Relaxed crystal structures

LaY3S6 (P21/m), relaxed in HSE06:
{"group": "P2_1/m", "cell": {"a": 11.089, "b": 4.014, "c": 11.357, "beta": 108.67}, "sites": [["La", "2e", 0.0504, 0.25, 0.1947], ["Y", "2e", 0.1614, 0.25, 0.5876], ["Y", "2e", 0.4436, 0.25, 0.3327], ["Y", "2e", 0.6798, 0.25, 0.0018], ["S", "2e", 0.1193, 0.25, 0.9626], ["S", "2e", 0.3943, 0.25, 0.5573], ["S", "2e", 0.4772, 0.25, 0.1104], ["S", "2e", 0.732, 0.25, 0.7713], ["S", "2e", 0.8038, 0.25, 0.2516], ["S", "2e", 0.9179, 0.25, 0.5927]]}

LaBS3 (Pna21), relaxed in HSE06:
{"group": "Pna2_1", "cell": {"a": 7.792, "b": 6.026, "c": 9.01}, "sites": [["La", "4a", 0.1141, 0.0733, 0], ["B", "4a", 0.1478, 0.5935, 0.172], ["S", "4a", 0.0054, 0.5892, 0.015], ["S", "4a", 0.2967, 0.3659, 0.2035], ["S", "4a", 0.1718, 0.8341, 0.2919]]}

YBS3 (Pna21), relaxed in HSE06:
{"group": "Pna2_1", "cell": {"a": 7.143, "b": 6.177, "c": 8.683}, "sites": [["Y", "4a", 0.1226, 0.0509, 0], ["B", "4a", 0.1411, 0.6027, 0.1672], ["S", "4a", -0.0098, 0.6318, 0.003], ["S", "4a", 0.2906, 0.3663, 0.1944], ["S", "4a", 0.1747, 0.8247, 0.3025]]}

Y2MgS4 (Cmc21), relaxed in HSE06:
{"group": "Cmc2_1", "cell": {"a": 3.778, "b": 12.457, "c": 12.813}, "sites": [["Y", "4a", 0, 0.3817, 0.25], ["Y", "4a", 0, 0.1393, 0.4535], ["Mg", "4a", 0, 0.1244, 0.09], ["S", "4a", 0, 0.0363, 0.2685], ["S", "4a", 0, 0.4858, 0.0417], ["S", "4a", 0, 0.2399, 0.6404], ["S", "4a", 0, 0.2094, 0.901]]}

Y2Mg6S9 (P-31m), relaxed in HSE06:
{"group": "P-31m", "cell": {"a": 6.503, "c": 9.196}, "sites": [["Y", "2c", "1/3", "2/3", 0], ["Mg", "6k", 0.3337, 0, 0.3386], ["S", "6k", 0.6574, 0, 0.1805], ["S", "1b", 0, 0, 0.5], ["S", "2d", "1/3", "2/3", 0.5]]}

Y2Mg6S9 (C2/m), relaxed in HSE06:
{"group": "C2/m", "cell": {"a": 19.241, "b": 3.782, "c": 9.32, "beta": 90.16}, "sites": [["Y", "4i", 0.3467, 0, -0.0025], ["Mg", "4i", 0.1067, 0, 0.3351], ["Mg", "4i", 0.4478, 0, 0.3397], ["Mg", "4i", 0.7781, 0, 0.3462], ["S", "4i", 0.2223, 0, 0.1656], ["S", "4i", 0.556, 0, 0.1913], ["S", "4i", 0.8853, 0, 0.1877], ["S", "2c", 0, 0, 0.5], ["S", "4i", 0.3319, 0, 0.5006]]}

Y2Mg7S10 (P-1), relaxed in HSE06:
{"group": "P-1", "cell": {"a": 6.435, "b": 6.529, "c": 9.951, "alpha": 109.29, "beta": 102.52, "gamma": 99.43}, "sites": [["Y", "2i", 0.499, 0.8069, 0.103], ["Mg", "2i", 0.0056, 0.606, 0.2026], ["Mg", "2i", 0.4882, 0.3954, 0.3033], ["Mg", "2i", 0.0025, 0.2065, 0.4016], ["Mg", "1f", 0.5, 0, 0.5], ["S", "2i", 0.2437, 0.4057, 0.0517], ["S", "2i", 0.745, 0.2222, 0.1653], ["S", "2i", 0.254, 0.004, 0.268], ["S", "2i", 0.7592, 0.8018, 0.3538], ["S", "2i", 0.248, 0.5953, 0.448]]}

Y2Mg7S10 (C2/m), relaxed in HSE06:
{"group": "C2/m", "cell": {"a": 12.299, "b": 3.771, "c": 16.317, "beta": 99.85}, "sites": [["Y", "4i", 0.3228, 0, 0.0995], ["Mg", "4i", 0.6158, 0, 0.2088], ["Mg", "4i", 0.9112, 0, 0.3078], ["Mg", "4i", 0.2044, 0, 0.4036], ["Mg", "2d", 0.5, 0, 0.5], ["S", "4i", 0.6677, 0, 0.0636], ["S", "4i", 0.9708, 0, 0.1663], ["S", "4i", 0.2613, 0, 0.2582], ["S", "4i", 0.5583, 0, 0.3559], ["S", "4i", 0.8522, 0, 0.4511]]}

Y2Mg7S10 (Cm), relaxed in HSE06:
{"group": "Cm", "cell": {"a": 12.367, "b": 3.764, "c": 16.47, "beta": 101.1}, "sites": [["Y", "2a", 0.68, 0, 0.897], ["Y", "2a", 0.5961, 0, 0.1972], ["Mg", "2a", 0.3037, 0, 0.0826], ["Mg", "2a", 0.8967, 0, 0.3072], ["Mg", "2a", 0.1946, 0, 0.406], ["Mg", "2a", 0.4905, 0, 0.5013], ["Mg", "2a", 0.7903, 0, 0.5968], ["Mg", "2a", 0.0847, 0, 0.6915], ["Mg", "2a", 0.3833, 0, 0.7933], ["S", "2a", 0.6657, 0, 0.0572], ["S", "2a", 0.9395, 0, 0.16], ["S", "2a", 0.2479, 0, 0.2619], ["S", "2a", 0.5429, 0, 0.3555], ["S", "2a", 0.8416, 0, 0.4505], ["S", "2a", 0.1392, 0, 0.5471], ["S", "2a", 0.4359, 0, 0.6425], ["S", "2a", 0.7356, 0, 0.739], ["S", "2a", 0.0281, 0, 0.8306], ["S", "2a", 0.3324, 0, 0.9356]]}

Y2Mg7S10 (P-1), relaxed in HSE06:
{"group": "P-1", "cell": {"a": 6.426, "b": 7.489, "c": 8.45, "alpha": 103, "beta": 75.18, "gamma": 106.16}, "sites": [["Y", "2i", 0.6033, 0.1022, 0.8044], ["Mg", "2i", 0.6037, 0.6038, 0.7995], ["Mg", "2i", 0.1989, 0.2036, 0.6036], ["Mg", "2i", 0.1983, 0.6974, 0.6022], ["Mg", "1c", 0, 0.5, 0], ["S", "2i", 0.307, 0.3174, 0.8928], ["S", "2i", 0.0962, 0.1103, 0.3193], ["S", "1h", 0.5, 0.5, 0.5], ["S", "2i", 0.303, 0.7906, 0.8922], ["S", "2i", 0.9061, 0.4084, 0.6995], ["S", "1f", 0.5, 0, 0.5]]}

YScS3 (Pnma), relaxed in HSE06:
{"group": "Pnma", "cell": {"a": 6.989, "b": 9.514, "c": 6.377}, "sites": [["Y", "4c", 0.0995, 0.25, 0.9597], ["Sc", "4b", 0, 0, 0.5], ["S", "4c", 0.4514, 0.25, 0.1434], ["S", "8d", 0.315, 0.071, 0.6773]]}

Y2Mg7S10 (C2/m), relaxed in HSE06:
{"group": "C2/m", "cell": {"a": 6.448, "b": 18.873, "c": 6.485, "beta": 109.08}, "sites": [["Y", "4g", 0, 0.3994, 0], ["Mg", "4g", 0, 0.1955, 0], ["Mg", "4h", 0, 0.3014, 0.5], ["Mg", "4h", 0, 0.1002, 0.5], ["Mg", "2d", 0, 0.5, 0.5], ["S", "8j", 0.2523, 0.106, 0.2633], ["S", "8j", 0.2586, 0.2976, 0.2513], ["S", "4i", 0.7468, 0, 0.2688]]}
